Relaxed structures: F-43m InAs(110) on P63/mmc MoTe2(0001)

4 cells of InAs(110) on 10 of MoTe2(0001), with [001] along [1-100]; the film is strained by +3.0% and +0.9% in the plane and −1.1% along its normal. The learned potential PET-MAD placed the film on the substrate, for up to three pairs of terminations. DFT then relaxed up to 6 Å on each side of the interface, with the rest of the substrate held and the rest of the film rigid, and the same atoms of each slab alone.

The strained slab of F-43m InAs(110) alone (44 As and 44 In atoms), relaxed in r2SCAN+rVV10:
88
Lattice="0 6.1415 0 -17.7291 0 0 0 0 35.84" pbc="T T F"
As -5.742 0.338 7.05
As -14.605 0.34 7.051
As -10.173 0.339 7.051
As -1.309 0.341 7.052
In -16.821 1.584 7.769
In -12.389 1.584 7.769
In -7.957 1.583 7.769
In -3.526 1.584 7.769
In -14.604 5.109 9.324
In -10.172 5.109 9.324
In -5.74 5.109 9.323
In -1.307 5.11 9.324
As -16.821 3.611 9.427
As -12.388 3.611 9.427
As -7.956 3.611 9.426
As -3.524 3.611 9.427
As -14.604 0.503 11.515
As -10.172 0.502 11.515
As -5.74 0.502 11.515
As -1.308 0.503 11.516
In -16.82 2.011 11.561
In -12.388 2.011 11.561
In -7.956 2.011 11.56
In -3.524 2.011 11.56
As -16.822 3.6 13.663
As -12.389 3.6 13.663
As -7.957 3.6 13.663
As -3.525 3.6 13.663
In -14.605 5.098 13.663
In -10.173 5.098 13.663
In -5.741 5.098 13.663
In -1.309 5.098 13.663
As -14.606 0.529 15.791
As -10.173 0.529 15.791
As -5.741 0.529 15.791
As -1.309 0.529 15.791
In -16.822 2.027 15.791
In -12.389 2.027 15.791
In -7.957 2.027 15.791
In -3.525 2.027 15.791
As -16.822 3.6 17.919
As -12.389 3.6 17.919
As -7.957 3.6 17.919
As -3.525 3.6 17.919
In -14.605 5.098 17.919
In -10.173 5.098 17.919
In -5.741 5.098 17.919
In -1.309 5.098 17.919
As -14.606 0.529 20.047
As -10.173 0.529 20.047
As -5.741 0.529 20.047
As -1.309 0.529 20.047
In -16.822 2.027 20.047
In -12.389 2.027 20.047
In -7.957 2.027 20.047
In -3.525 2.027 20.047
As -16.822 3.6 22.175
As -12.389 3.6 22.175
As -7.957 3.6 22.175
As -3.525 3.6 22.175
In -14.605 5.098 22.175
In -10.173 5.098 22.175
In -5.741 5.098 22.175
In -1.309 5.098 22.175
As -14.601 0.502 24.323
As -10.168 0.502 24.323
As -5.736 0.502 24.323
As -1.304 0.502 24.323
In -16.818 2.01 24.27
In -12.386 2.01 24.27
In -7.953 2.01 24.27
In -3.521 2.01 24.27
As -16.812 3.619 26.404
As -12.38 3.619 26.404
As -7.947 3.619 26.404
As -3.515 3.619 26.404
In -14.595 5.107 26.509
In -10.163 5.107 26.509
In -5.73 5.107 26.509
In -1.298 5.107 26.509
In -16.817 1.6 28.064
In -12.385 1.6 28.064
In -7.952 1.6 28.064
In -3.52 1.6 28.064
As -14.598 0.346 28.779
As -10.166 0.346 28.779
As -5.734 0.346 28.779
As -1.301 0.346 28.779
